Relaxed point defects in InAlGeS (I212121)

Each is one defect in a periodic cell, named by the atoms that it adds and removes. Nearby atoms may have rearranged, and its site needn't be the most stable one. Unless it was free, the lattice is the bulk crystal's, which may come from another functional.

One interstitial S atom (Al12Ge12In12S13, charge -1, atomic moments summing to 0.6 μB), loosely relaxed in r2SCAN:
49
Lattice="-2.8003 -8.8138 -6.0157 2.8003 -8.8138 6.0157 -11.2011 0 0" pbc="T T T"
S -5.614 -10.299 -4.811
S -11.267 -10.139 -4.71
Ge -8.365 -7.386 -4.576
Ge -2.878 -7.37 -4.63
In -7.617 -11.641 -3.687
In -1.492 -11.856 -3.024
In -4.077 -8.929 -2.954
In -9.669 -8.832 -2.892
In -7.039 -5.909 -2.917
In -1.578 -5.912 -2.949
Ge -8.327 -10.498 -1.44
Ge -2.723 -10.403 -1.325
S -5.516 -7.427 -1.271
S -11.146 -7.336 -1.323
Ge -2.809 -4.413 -1.253
S -11.19 -13.26 -1.21
Ge -8.301 -4.357 -1.241
S -5.509 -13.117 -0.905
Al -6.922 -8.907 -0.09
Al -1.26 -8.901 -0.083
Al -7.072 -2.486 -0.082
Al -9.836 -17.571 -0.012
Al -4.132 -17.585 -0.011
Al -9.717 -11.924 0.024
Al -9.728 -5.975 0.026
Al -1.325 -2.897 -0.012
Al -6.899 -14.585 0.131
Al -1.421 -14.63 0.053
Al -4.097 -11.787 0.204
Al -4.103 -5.935 0.19
Ge -6.295 -4.652 0.72
S -2.621 -7.582 1.156
S -8.383 -7.515 1.177
Ge 0.137 -10.344 1.326
Ge 0.041 -4.479 1.314
S -8.417 -13.296 1.403
S -2.722 -13.24 1.439
Ge -5.53 -10.235 1.436
S -3.867 -5.129 2.344
In -1.191 -11.76 3.023
In -6.887 -11.732 3.048
In 1.245 -8.757 3.01
In -4.259 -8.641 2.98
In -6.875 -5.851 2.986
In -1.475 -5.701 3.054
Ge -0.048 -7.206 4.632
S -8.396 -10.217 4.726
S -2.745 -10.136 4.653
Ge -5.54 -7.245 4.74

One interstitial Ge atom (Al12Ge13In12S12, charge +2), relaxed in r2SCAN:
49
Lattice="-2.8003 -8.8138 -6.0157 2.8003 -8.8138 6.0157 -11.2011 0 0" pbc="T T T"
S -5.565 -10.376 -4.788
S -11.215 -10.28 -4.709
Ge -8.394 -7.361 -4.703
Ge -2.814 -7.349 -4.688
In -4.086 -8.878 -3.054
In -1.5 -11.691 -2.955
In -9.703 -8.8 -3.029
In -1.458 -5.955 -2.994
In -7.149 -5.865 -3.048
In -7.3 -11.769 -2.833
S -5.697 -7.422 -1.395
Ge -2.794 -4.405 -1.377
S -11.206 -13.226 -1.299
S -5.584 -13.211 -1.253
Ge -2.818 -10.253 -1.297
S -11.185 -7.333 -1.269
Ge -8.394 -4.41 -1.338
Ge -8.532 -10.224 -1.239
Al -4.388 -6.02 -0.162
Al -1.213 -2.797 -0.146
Al -6.978 -14.604 0.027
Al -1.378 -14.589 0.037
Al -9.853 -11.845 0.048
Al -4.185 -11.808 0.014
Al -7.024 -8.768 0.024
Al -1.416 -8.709 -0.002
Al -9.758 -5.956 -0.02
Al -7.042 -2.846 -0.019
Al -4.204 -0.105 0.017
Al -9.753 -0.023 0.015
S -2.848 -7.244 1.22
S -8.409 -13.216 1.318
S -2.789 -13.206 1.311
Ge -5.566 -10.259 1.308
Ge -0.037 -10.268 1.339
S -8.39 -7.342 1.312
Ge -5.689 -4.417 1.319
Ge -2.79 -4.426 1.271
Ge 0.1 -4.393 1.331
In -6.826 -11.758 2.967
In -1.361 -11.673 3.043
In -4.328 -8.778 3
In 1.313 -8.818 2.975
In -6.892 -5.932 3.056
In -1.088 -5.915 3.16
S -8.285 -10.22 4.64
S -2.827 -10.271 4.736
Ge -5.546 -7.327 4.725
Ge 0.119 -7.44 4.794

One interstitial Ge atom (Al12Ge13In12S12, charge +4), relaxed in r2SCAN:
49
Lattice="-2.8003 -8.8138 -6.0157 2.8003 -8.8138 6.0157 -11.2011 0 0" pbc="T T T"
Al -12.451 -9.037 -5.766
Ge -8.457 -7.364 -4.751
S -5.632 -10.333 -4.679
S -11.106 -10.424 -4.566
Ge -2.83 -7.317 -4.598
In -9.628 -8.874 -2.987
In -4.165 -8.95 -3.007
In -7.224 -5.854 -2.997
In -1.411 -5.812 -2.985
In -7.082 -11.792 -2.887
In -1.528 -11.833 -2.909
S -5.609 -7.341 -1.366
S -5.551 -13.241 -1.251
Ge -8.384 -10.304 -1.263
Ge -2.774 -10.275 -1.293
S -11.184 -7.364 -1.322
Ge -8.454 -4.399 -1.263
Ge -2.788 -4.431 -1.282
S -11.269 -13.257 -1.097
Al -4.261 -11.727 0.028
Al -7.007 -8.697 -0.025
Al -1.411 -8.694 -0.001
Al -4.153 -6.054 -0.022
Al -9.837 -5.963 -0.007
Al -6.958 -2.954 0.03
Al -7.013 -14.49 0.066
Al -9.797 -11.784 0.089
Al -1.393 -2.892 0.059
Al -4.184 -0.148 0.051
Al -1.599 -14.448 0.278
Ge -0.143 -10.317 1.339
Ge -5.684 -10.231 1.329
S -8.413 -7.328 1.263
Ge -5.402 -4.403 1.298
Ge 0.047 -4.398 1.334
S -8.388 -13.164 1.372
S -2.79 -7.37 1.356
S -2.945 -13.073 1.47
In 1.27 -8.873 2.914
In -6.838 -5.86 2.893
In -4.329 -8.866 3.006
In -1.247 -5.844 2.976
In -6.859 -11.686 3.078
In -1.314 -11.748 3.129
S -2.812 -10.285 4.763
Ge -0.01 -7.273 4.818
S -8.358 -10.219 4.865
Ge -5.523 -7.412 4.872
Ge -8.394 -7.279 4.879

One interstitial Ge atom (Al12Ge13In12S12, charge -2), loosely relaxed in r2SCAN:
49
Lattice="-2.8003 -8.8138 -6.0157 2.8003 -8.8138 6.0157 -11.2011 0 0" pbc="T T T"
Al -6.901 -8.776 -5.984
S -5.631 -10.362 -4.771
S -11.279 -10.065 -4.758
Ge -2.887 -7.286 -4.765
Ge -8.222 -7.356 -4.462
In -7.87 -11.802 -3.76
In -3.925 -9.003 -3.123
In -1.431 -11.931 -3.045
In -1.69 -5.874 -2.965
In -9.644 -8.842 -2.901
In -6.992 -5.797 -2.837
Ge -8.273 -10.579 -1.534
S -5.363 -7.458 -1.471
S -11.244 -7.308 -1.482
Ge -2.622 -10.404 -1.374
Ge -8.33 -4.194 -1.27
S -11.14 -13.204 -1.099
Ge -2.87 -4.435 -1.146
S -5.542 -12.962 -0.865
Al -6.836 -8.908 -0.376
Al -9.801 -5.919 -0.231
Al -9.76 -17.45 -0.102
Al -1.138 -8.929 -0.111
Al -1.536 -14.524 0.041
Al -1.304 -2.894 0.017
Al -9.629 -11.846 0.096
Al -6.944 -2.621 0.131
Al -4.053 -11.673 0.206
Al -4.155 -6.191 0.166
Al -6.725 -14.512 0.299
S -8.425 -7.561 0.501
Ge -6.398 -5.127 0.981
S -2.565 -7.659 1.125
Ge 0.012 -4.55 1.315
Ge 0.348 -10.167 1.447
Ge -5.556 -10.108 1.352
S -8.353 -13.257 1.5
S -2.697 -13.084 1.506
Ge -4.526 -5.563 2.764
In -6.858 -11.587 3.022
In -4.16 -8.74 3.018
In -1.755 -5.652 3.03
In -1.059 -11.645 3.094
In -9.733 -8.389 3.073
In -7.487 -6.415 3.23
Ge -0.216 -7.089 4.618
S -2.696 -10.186 4.739
S -8.396 -10.145 4.753
Ge -5.203 -7.141 4.776

One interstitial Ge atom (Al12Ge13In12S12, charge +3, atomic moments summing to 0.6 μB), relaxed in r2SCAN:
49
Lattice="-2.8003 -8.8138 -6.0157 2.8003 -8.8138 6.0157 -11.2011 0 0" pbc="T T T"
Al -12.548 -8.819 -5.993
S -5.555 -10.347 -4.82
S -11.232 -10.294 -4.707
Ge -8.402 -7.358 -4.705
Ge -2.819 -7.343 -4.68
In -4.08 -8.884 -3.057
In -9.707 -8.825 -3.059
In -1.446 -5.985 -2.973
In -7.164 -5.892 -3.014
In -1.525 -11.696 -2.933
In -7.239 -11.761 -2.84
S -5.698 -7.451 -1.402
Ge -2.784 -4.394 -1.371
S -11.209 -13.233 -1.304
Ge -2.835 -10.257 -1.286
S -11.172 -7.363 -1.277
Ge -8.38 -4.408 -1.284
S -5.585 -13.204 -1.237
Ge -8.564 -10.247 -1.245
Al -4.376 -6.059 -0.182
Al -1.214 -2.747 -0.179
Al -6.984 -14.584 0.049
Al -1.38 -14.572 0.049
Al -4.177 -11.818 0.037
Al -7.033 -8.795 0.02
Al -1.408 -8.735 -0.004
Al -9.787 -5.984 -0.013
Al -7.016 -2.798 -0.017
Al -4.201 -0.069 -0.007
Al -9.851 -11.884 0.058
S -2.845 -7.256 1.209
Ge -2.794 -4.405 1.229
S -2.801 -13.215 1.343
Ge -5.561 -10.265 1.313
Ge -0.018 -10.283 1.337
S -8.387 -7.339 1.304
Ge -5.682 -4.449 1.268
Ge 0.057 -4.36 1.298
S -8.404 -13.216 1.363
In -6.813 -11.742 3.001
In -1.371 -11.672 3.043
In -4.335 -8.764 2.993
In 1.32 -8.809 2.957
In -6.88 -5.937 3.067
In -1.163 -5.923 3.161
S -8.276 -10.181 4.625
S -2.819 -10.248 4.721
Ge -5.527 -7.317 4.739
Ge 0.142 -7.412 4.769

One interstitial Ge atom (Al12Ge13In12S12, charge +1, atomic moments summing to 0.6 μB), loosely relaxed in r2SCAN:
49
Lattice="-2.8003 -8.8138 -6.0157 2.8003 -8.8138 6.0157 -11.2011 0 0" pbc="T T T"
S -5.594 -10.381 -4.701
S -11.241 -10.287 -4.719
Ge -8.415 -7.354 -4.733
Ge -2.785 -7.332 -4.7
In -4.091 -8.857 -3.081
In -7.193 -5.842 -3.076
In -1.554 -11.761 -2.988
In -9.667 -8.834 -3.049
In -1.497 -5.878 -3.019
In -7.208 -11.82 -2.946
S -5.736 -7.42 -1.472
S -11.151 -7.321 -1.367
Ge -2.805 -4.378 -1.373
S -11.207 -13.2 -1.293
Ge -8.45 -10.289 -1.311
Ge -2.81 -10.26 -1.35
Ge -8.41 -4.387 -1.346
S -5.595 -13.099 -1.086
Al -4.422 -5.967 -0.278
Al -1.366 -8.712 -0.132
Al -9.841 -11.795 0.023
Al -7.008 -8.786 -0.019
Al -9.757 -5.971 -0.047
Al -1.292 -2.904 -0.035
Al -7.04 -2.832 -0.029
Al -9.768 -0.032 -0.013
Al -1.351 -14.55 0.062
Al -7.014 -14.547 0.076
Al -4.156 -11.711 0.1
Al -4.17 -0.11 0.058
S -2.922 -7.323 0.968
S -2.778 -13.178 1.329
S -8.421 -13.146 1.348
Ge -0.036 -10.215 1.303
S -8.388 -7.372 1.264
Ge -5.694 -4.427 1.275
Ge -5.547 -10.171 1.382
Ge 0.063 -4.53 1.368
Ge -2.613 -4.868 1.462
In -6.844 -11.688 3.008
In -1.308 -11.655 3.016
In 1.32 -8.809 2.971
In -4.277 -8.679 3.035
In -6.913 -5.907 2.997
In -1.253 -5.966 3.45
S -8.349 -10.258 4.71
S -2.807 -10.244 4.739
Ge -5.577 -7.253 4.734
Ge 0.21 -7.475 4.872

One interstitial Ge atom (Al12Ge13In12S12, charge -1, atomic moments summing to 0.5 μB), loosely relaxed in r2SCAN:
49
Lattice="-2.8003 -8.8138 -6.0157 2.8003 -8.8138 6.0157 -11.2011 0 0" pbc="T T T"
S -5.628 -10.359 -4.773
S -11.258 -10.117 -4.753
Ge -2.843 -7.289 -4.739
Ge -8.225 -7.342 -4.537
In -7.851 -11.802 -3.753
In -1.474 -11.918 -3.05
In -3.946 -8.997 -3.119
In -9.631 -8.832 -2.955
In -1.669 -5.88 -2.926
In -6.996 -5.809 -2.876
Ge -8.304 -10.552 -1.537
S -5.402 -7.472 -1.472
S -11.182 -7.31 -1.473
Ge -2.641 -10.391 -1.379
Ge -8.279 -4.228 -1.249
S -11.159 -13.144 -1.072
Ge -2.896 -4.433 -1.142
S -5.538 -12.981 -0.886
Al -6.85 -8.931 -0.35
Al -9.759 -5.936 -0.184
Al -9.767 -17.527 -0.057
Al -1.138 -8.921 -0.135
Al -4.063 -17.59 0.002
Al -1.317 -2.901 0.011
Al -1.481 -14.51 0.074
Al -9.621 -11.824 0.117
Al -4.154 -6.225 0.135
Al -6.893 -2.619 0.093
Al -4.049 -11.689 0.196
Al -6.775 -14.488 0.283
S -8.386 -7.569 0.641
Ge -6.394 -5.157 0.971
S -2.561 -7.655 1.114
Ge 0.012 -4.553 1.297
Ge 0.294 -10.182 1.438
Ge -5.558 -10.145 1.353
S -8.361 -13.237 1.53
S -2.699 -13.097 1.503
Ge -4.481 -5.59 2.761
In -6.829 -11.619 3.046
In -4.238 -8.695 2.991
In -9.753 -8.449 3.036
In -1.717 -5.678 3.007
In -1.1 -11.648 3.097
In -7.508 -6.264 3.253
Ge -0.149 -7.056 4.637
S -8.391 -10.16 4.741
S -2.709 -10.12 4.702
Ge -5.338 -7.092 4.776

One interstitial Al atom (Al13Ge12In12S12, charge +3), loosely relaxed in r2SCAN:
49
Lattice="-2.8003 -8.8138 -6.0157 2.8003 -8.8138 6.0157 -11.2011 0 0" pbc="T T T"
S -11.218 -10.351 -4.748
S -5.604 -10.282 -4.707
Ge -2.825 -7.385 -4.74
Ge -8.396 -7.34 -4.742
In -1.539 -5.801 -3.207
In -9.635 -8.889 -3.139
In -7.139 -11.716 -3
In -4.093 -8.806 -3.026
In -7.155 -5.928 -3.006
In -1.403 -11.679 -2.928
Ge -8.398 -4.401 -1.364
Ge -2.82 -4.341 -1.395
S -11.187 -13.242 -1.325
S -5.637 -13.179 -1.276
Ge -2.885 -10.318 -1.343
Ge -8.442 -10.248 -1.314
S -5.624 -7.364 -1.346
S -11.242 -7.282 -1.154
Al -4.34 -5.909 -0.079
Al -6.998 -14.619 -0.003
Al -1.397 -14.605 -0.003
Al -9.785 -11.85 -0.036
Al -4.212 -11.85 0.03
Al -1.398 -8.924 -0.005
Al -6.997 -8.755 -0.004
Al -1.398 -5.777 -0.006
Al -6.997 -2.938 -0.002
Al -1.396 -2.794 -0.004
Al -9.792 -0.1 -0.012
Al -4.207 -0.099 0.007
Al -9.658 -5.912 0.067
S -2.755 -7.283 1.141
S -8.36 -13.179 1.268
S -2.81 -13.243 1.316
Ge 0.089 -10.316 1.336
Ge -5.555 -10.249 1.31
S -8.372 -7.363 1.337
Ge -5.595 -4.403 1.359
Ge 0.023 -4.345 1.388
In -1.394 -11.678 2.918
In -6.856 -11.72 2.994
In 1.296 -8.803 3.019
In -6.843 -5.93 3
In -4.36 -8.89 3.134
In -1.261 -5.807 3.198
S -2.778 -10.352 4.741
S -8.392 -10.281 4.697
Ge 0.027 -7.384 4.735
Ge -5.601 -7.341 4.737

One interstitial Al atom (Al13Ge12In12S12, charge +2, atomic moments summing to 0.5 μB), loosely relaxed in r2SCAN:
49
Lattice="-2.8003 -8.8138 -6.0157 2.8003 -8.8138 6.0157 -11.2011 0 0" pbc="T T T"
S -11.204 -10.304 -4.755
S -5.594 -10.267 -4.714
Ge -2.821 -7.378 -4.725
Ge -8.397 -7.345 -4.717
In -1.554 -5.801 -3.174
In -9.65 -8.877 -3.097
In -7.11 -11.721 -3.005
In -4.087 -8.803 -3.012
In -7.148 -5.898 -3.017
In -1.389 -11.697 -2.922
Ge -8.392 -4.388 -1.36
Ge -2.856 -4.337 -1.377
S -11.171 -13.246 -1.282
S -5.634 -13.212 -1.282
Ge -8.416 -10.27 -1.321
Ge -2.876 -10.318 -1.336
S -5.634 -7.356 -1.333
S -11.229 -7.317 -1.189
Al -4.335 -5.917 -0.058
Al -6.999 -14.644 -0.004
Al -1.398 -14.619 -0.004
Al -9.769 -11.848 -0.019
Al -4.226 -11.849 0.013
Al -1.396 -8.934 -0.004
Al -6.997 -8.763 -0.002
Al -9.662 -5.918 0.049
Al -1.398 -5.796 -0.005
Al -6.998 -2.901 -0.004
Al -1.398 -2.814 -0.003
Al -9.791 -0.081 -0.014
Al -4.207 -0.083 0.008
S -2.768 -7.318 1.179
S -8.362 -13.212 1.275
S -2.826 -13.248 1.274
Ge -5.579 -10.272 1.315
Ge 0.083 -10.317 1.331
S -8.362 -7.356 1.325
Ge -5.602 -4.386 1.354
Ge 0.058 -4.342 1.369
In -1.408 -11.696 2.912
In -6.884 -11.723 3
In 1.291 -8.802 3.007
In -6.85 -5.897 3.009
In -4.345 -8.875 3.088
In -1.246 -5.804 3.166
S -8.403 -10.267 4.708
S -2.793 -10.305 4.746
Ge 0.021 -7.379 4.72
Ge -5.601 -7.345 4.708

One interstitial In atom (Al12Ge12In13S12, charge +3), loosely relaxed in r2SCAN:
49
Lattice="-2.8003 -8.8138 -6.0157 2.8003 -8.8138 6.0157 -11.2011 0 0" pbc="T T T"
Al -12.533 -8.823 -6.007
S -5.524 -10.268 -4.882
S -11.219 -10.309 -4.712
Ge -8.389 -7.351 -4.692
Ge -2.787 -7.353 -4.683
In -4.063 -8.892 -3.076
In -9.729 -8.813 -3.074
In -1.457 -5.966 -2.985
In -7.161 -5.897 -2.982
In -1.519 -11.718 -2.934
In -7.295 -11.733 -2.727
S -5.681 -7.47 -1.405
Ge -2.782 -4.394 -1.395
S -11.205 -13.246 -1.297
Ge -2.838 -10.281 -1.301
S -11.187 -7.354 -1.288
S -5.592 -13.209 -1.175
Ge -8.642 -10.206 -1.201
Ge -8.374 -4.41 -1.248
Al -1.226 -2.707 -0.255
Al -4.324 -6.094 -0.204
Al -7.034 -8.793 0.025
Al -1.41 -8.76 -0.031
Al -9.816 -5.984 -0.009
Al -6.978 -2.797 -0.009
Al -6.993 -14.595 0.074
Al -1.372 -14.593 0.057
Al -9.869 -11.902 0.079
Al -4.169 -11.817 0.06
S -2.841 -7.332 1.196
S -2.8 -13.235 1.35
Ge -5.583 -10.279 1.318
Ge -0.041 -10.291 1.324
S -8.385 -7.315 1.303
Ge -5.658 -4.492 1.26
Ge 0.027 -4.308 1.259
S -8.409 -13.221 1.366
In -2.832 -4.311 1.366
In 1.321 -8.807 2.916
In -6.796 -11.766 3.013
In -1.363 -11.694 3.032
In -4.325 -8.772 2.967
In -6.866 -5.942 3.097
In -1.186 -5.923 3.17
S -8.257 -10.16 4.577
S -2.811 -10.248 4.711
Ge 0.155 -7.401 4.731
Ge -5.495 -7.333 4.733
Al -1.406 -8.847 5.975

One interstitial In atom (Al12Ge12In13S12, charge +1), loosely relaxed in r2SCAN:
49
Lattice="-2.8003 -8.8138 -6.0157 2.8003 -8.8138 6.0157 -11.2011 0 0" pbc="T T T"
S -11.204 -10.314 -4.768
S -5.623 -10.277 -4.784
Ge -8.41 -7.368 -4.739
Ge -2.825 -7.345 -4.691
In -1.542 -11.887 -3.119
In -9.714 -8.819 -3.066
In -7.085 -5.906 -3.089
In -7.214 -11.549 -3.043
In -4.071 -8.887 -3.047
In -1.622 -5.908 -2.937
Ge -2.77 -10.415 -1.453
S -11.189 -7.36 -1.408
S -5.628 -7.405 -1.382
Ge -8.318 -4.442 -1.393
S -11.233 -13.205 -1.26
Ge -8.522 -10.237 -1.29
Ge -2.876 -4.398 -1.286
S -5.882 -12.874 -0.856
Al -1.338 -8.895 -0.206
Al -4.209 -6.064 -0.088
Al -9.752 -5.985 -0.145
Al -6.986 -2.879 -0.052
Al -1.405 -14.624 -0.005
Al -9.826 -11.842 0.049
Al -7.003 -8.758 -0.034
Al -1.412 -2.889 -0.028
Al -9.824 -0.091 0.034
Al -4.137 -11.73 0.098
Al -7.081 -14.516 0.235
S -2.828 -7.625 0.985
Ge 0.05 -4.474 1.134
S -8.419 -7.357 1.231
S -2.777 -13.221 1.301
Ge -0.012 -10.292 1.315
Ge -5.638 -4.493 1.337
Ge -5.623 -10.234 1.359
S -8.535 -13.196 1.476
In -1.113 -6.08 2.735
In -6.867 -11.765 3.013
In -1.288 -11.76 2.999
In 1.324 -8.855 2.978
In -7.105 -5.867 3.004
In -4.4 -8.85 3.1
In -3.776 -5.745 3.15
Ge 0.073 -7.34 4.631
S -8.372 -10.304 4.724
S -2.806 -10.263 4.707
Ge -5.676 -7.209 4.75
Al -1.379 -8.831 5.937

One interstitial In atom (Al12Ge12In13S12, charge +2, atomic moments summing to 0.6 μB), relaxed in r2SCAN:
49
Lattice="-2.8003 -8.8138 -6.0157 2.8003 -8.8138 6.0157 -11.2011 0 0" pbc="T T T"
Al -12.538 -8.812 -6.013
S -5.403 -10.17 -5.041
S -11.215 -10.274 -4.711
Ge -2.81 -7.338 -4.705
Ge -8.368 -7.396 -4.649
In -4.063 -8.87 -3.067
In -1.494 -11.747 -2.995
In -9.697 -8.859 -3.032
In -1.504 -5.954 -2.979
In -7.11 -5.904 -2.989
In -7.49 -11.966 -2.521
S -11.209 -13.228 -1.28
Ge -2.831 -10.325 -1.349
S -11.201 -7.379 -1.305
S -5.618 -7.409 -1.329
Ge -8.371 -4.416 -1.304
Ge -2.783 -4.394 -1.345
S -5.609 -13.273 -1.133
Ge -8.596 -10.192 -1.136
Al -1.147 -2.721 -0.33
Al -9.769 -6.014 -0.062
Al -4.277 -6.019 -0.056
Al -1.406 -14.602 0.017
Al -4.181 -11.836 0.027
Al -6.976 -8.772 0.041
Al -1.427 -8.8 -0.043
Al -7.023 -2.831 0.016
Al -6.983 -14.64 0.128
Al -9.886 -11.876 0.119
S -2.801 -7.364 1.231
Ge 0.132 -4.312 1.173
S -2.798 -13.236 1.324
Ge -5.541 -10.278 1.311
S -8.401 -7.357 1.295
S -8.42 -13.231 1.376
Ge -0.086 -10.304 1.365
Ge -5.736 -4.468 1.354
In -2.877 -3.97 1.46
In 1.272 -8.8 2.942
In -1.19 -5.901 2.909
In -6.779 -11.782 2.959
In -4.305 -8.801 2.996
In -1.375 -11.737 3.056
In -6.94 -5.978 3.112
S -8.212 -10.136 4.508
Ge 0.045 -7.302 4.644
S -2.827 -10.279 4.739
Ge -5.492 -7.333 4.736
Al -1.407 -8.826 5.923

S in place of one Ge atom (Al12Ge11In12S13, charge +2), loosely relaxed in r2SCAN:
48
Lattice="-2.8003 -8.8138 -6.0157 2.8003 -8.8138 6.0157 -11.2011 0 0" pbc="T T T"
S -5.579 -10.265 -4.723
S -11.268 -10.204 -4.717
Ge -8.397 -7.344 -4.689
S -2.802 -7.342 -4.625
In -1.487 -11.823 -3.053
In -7.128 -11.797 -3.016
In -9.659 -8.844 -3.025
In -7.143 -5.851 -3.018
In -4.153 -8.997 -2.926
In -1.431 -5.705 -2.922
S -5.568 -7.362 -1.366
S -11.219 -7.331 -1.365
S -5.578 -13.234 -1.3
Ge -8.402 -10.321 -1.34
Ge -2.645 -10.332 -1.3
Ge -8.413 -4.381 -1.326
Ge -2.912 -4.349 -1.305
S -11.193 -13.309 -1.226
Al -9.82 -17.607 -0.007
Al -1.39 -14.703 0.001
Al -6.981 -14.645 -0.016
Al -4.157 -11.851 -0.009
Al -9.818 -11.835 -0.013
Al -6.988 -8.785 -0.045
Al -1.388 -8.679 0.023
Al -4.237 -5.96 0.009
Al -9.787 -5.945 -0.032
Al -1.374 -2.874 0.005
Al -7.052 -2.807 -0.018
Al -4.209 -0.051 -0.002
S -8.382 -7.361 1.239
S -8.434 -13.266 1.285
S -2.74 -13.277 1.305
Ge -5.57 -10.299 1.288
Ge 0.011 -10.263 1.294
S -2.822 -7.328 1.323
Ge -0.014 -4.458 1.307
Ge -5.649 -4.373 1.276
In -6.867 -11.741 2.982
In -1.317 -11.679 2.979
In -4.372 -8.836 3.032
In 1.328 -8.823 2.971
In -6.907 -5.865 2.954
In -1.25 -5.883 3.056
S -2.819 -10.247 4.72
Ge 0.048 -7.409 4.693
Ge -5.64 -7.292 4.675
S -8.402 -10.217 4.791

S in place of one Ge atom (Al12Ge11In12S13, charge +1, atomic moments summing to 0.6 μB), loosely relaxed in r2SCAN:
48
Lattice="-2.8003 -8.8138 -6.0157 2.8003 -8.8138 6.0157 -11.2011 0 0" pbc="T T T"
S -5.627 -10.444 -4.869
S -2.674 -7.313 -4.755
S -11.253 -10.193 -4.733
Ge -8.366 -7.362 -4.683
In -7.108 -11.743 -2.974
In -1.55 -11.727 -3.027
In -9.649 -8.832 -3.006
In -4.42 -8.813 -3.035
In -7.089 -5.904 -2.979
In -1.422 -5.767 -2.982
Ge -2.816 -10.191 -1.403
S -11.191 -13.28 -1.253
S -5.561 -13.228 -1.305
Ge -8.381 -10.276 -1.289
S -11.214 -7.34 -1.337
Ge -8.393 -4.421 -1.315
Ge -2.88 -4.431 -1.349
S -5.67 -7.259 -1.09
Al -1.347 -2.956 -0.065
Al -6.947 -14.651 -0.02
Al -1.345 -14.721 -0.023
Al -9.808 -11.829 -0.011
Al -4.123 -11.819 -0.039
Al -1.435 -8.714 -0.007
Al -9.781 -5.964 -0.001
Al -7.047 -2.817 -0.014
Al -4.202 -0.115 -0.004
Al -7.013 -8.757 0.082
Al -4.227 -5.909 0.106
S -8.408 -13.271 1.274
S -2.732 -13.302 1.268
Ge -5.563 -10.328 1.311
Ge -0.02 -10.279 1.283
S -8.435 -7.362 1.342
Ge 0.028 -4.445 1.322
Ge -5.635 -4.314 1.338
S -2.788 -7.317 1.355
In -6.842 -11.771 3.008
In -1.305 -11.736 2.966
In 1.272 -8.856 2.992
In -4.341 -8.835 3.003
In -6.901 -5.847 2.965
In -1.221 -5.875 3.052
Ge -5.592 -7.289 4.641
S -2.821 -10.277 4.688
Ge 0.031 -7.415 4.713
S -8.382 -10.242 4.751
Al -6.977 -8.798 5.946

S in place of one Al atom (Al11Ge12In12S13, charge +3), relaxed in r2SCAN:
48
Lattice="-2.8003 -8.8138 -6.0157 2.8003 -8.8138 6.0157 -11.2011 0 0" pbc="T T T"
Ge -8.074 -7.398 -4.851
Ge -2.804 -7.407 -4.779
S -11.216 -10.365 -4.688
S -5.626 -10.47 -4.628
In -9.793 -8.688 -3.261
In -1.468 -5.898 -3.154
In -4.053 -8.887 -3.029
In -7.03 -5.893 -3.012
In -1.503 -11.914 -2.919
In -7.29 -11.808 -2.806
S -11.374 -13.458 -1.427
S -11.196 -7.3 -1.396
Ge -2.71 -4.425 -1.404
S -5.628 -13.226 -1.278
Ge -2.752 -10.3 -1.298
Ge -8.356 -9.837 -1.311
S -5.493 -7.284 -1.308
Ge -8.361 -4.461 -1.327
Al -1.467 -14.732 -0.068
Al -1.528 -8.504 -0.133
Al -4.198 -11.831 0
S -9.792 -10.924 0.011
Al -9.8 -5.943 -0.001
Al -4.202 -5.815 -0.005
Al -7.007 -2.922 -0.007
Al -1.393 -2.924 0.004
Al -4.2 -0.445 0.001
Al -9.801 -0.197 -0.001
Al -6.931 -14.732 0.065
Al -6.872 -8.509 0.125
S -2.77 -13.227 1.277
Ge -5.642 -10.296 1.297
Ge -0.048 -9.836 1.302
S -2.91 -7.283 1.299
Ge -0.035 -4.459 1.325
S -8.22 -13.461 1.429
S -8.404 -7.303 1.392
Ge -5.691 -4.426 1.399
In -1.11 -11.805 2.803
In -6.891 -11.912 2.917
In -4.345 -8.885 3.027
In -1.375 -5.891 3.006
In -6.931 -5.901 3.152
In 1.393 -8.687 3.258
S -2.773 -10.468 4.627
S -8.384 -10.367 4.685
Ge -5.595 -7.409 4.779
Ge -0.331 -7.396 4.848

S in place of one Al atom (Al11Ge12In12S13, charge +1), loosely relaxed in r2SCAN:
48
Lattice="-2.8003 -8.8138 -6.0157 2.8003 -8.8138 6.0157 -11.2011 0 0" pbc="T T T"
Ge -8.003 -7.374 -4.915
S -11.203 -10.333 -4.74
Ge -2.837 -7.376 -4.732
S -5.606 -10.483 -4.622
In -9.682 -8.759 -3.279
In -12.632 -5.895 -3.131
In -1.525 -11.87 -2.957
In -4.042 -8.837 -3.004
In -7.047 -5.881 -3.002
In -7.283 -11.819 -2.811
S -11.456 -13.486 -1.446
S -11.165 -7.323 -1.39
Ge -2.729 -4.427 -1.434
S -5.591 -13.187 -1.292
Ge -2.738 -10.29 -1.314
Ge -8.338 -9.897 -1.305
S -5.527 -7.272 -1.273
Ge -8.404 -4.46 -1.323
Al -1.498 -8.524 -0.135
Al -6.885 -14.717 0.023
Al -1.512 -14.717 -0.026
Al -4.2 -11.761 0.001
S -9.799 -11.005 0
Al -9.8 -5.975 -0.001
Al -4.201 -5.797 -0.002
Al -7.003 -2.966 0.004
Al -1.394 -2.964 -0.005
Al -4.201 -0.509 -0.001
Al -9.801 -0.091 0
Al -6.901 -8.524 0.128
S -2.808 -13.188 1.288
Ge -5.662 -10.286 1.313
Ge -0.06 -9.895 1.299
S -2.872 -7.272 1.267
Ge 0.002 -4.464 1.323
S -8.147 -13.49 1.444
S -8.434 -7.324 1.386
Ge -5.673 -4.433 1.435
In -1.115 -11.819 2.806
In -6.872 -11.869 2.951
In -4.355 -8.838 3.001
In -1.355 -5.885 3.002
In -6.972 -5.898 3.134
In 1.284 -8.757 3.275
S -2.793 -10.485 4.62
S -8.397 -10.332 4.735
Ge -5.56 -7.38 4.732
Ge -0.394 -7.376 4.917
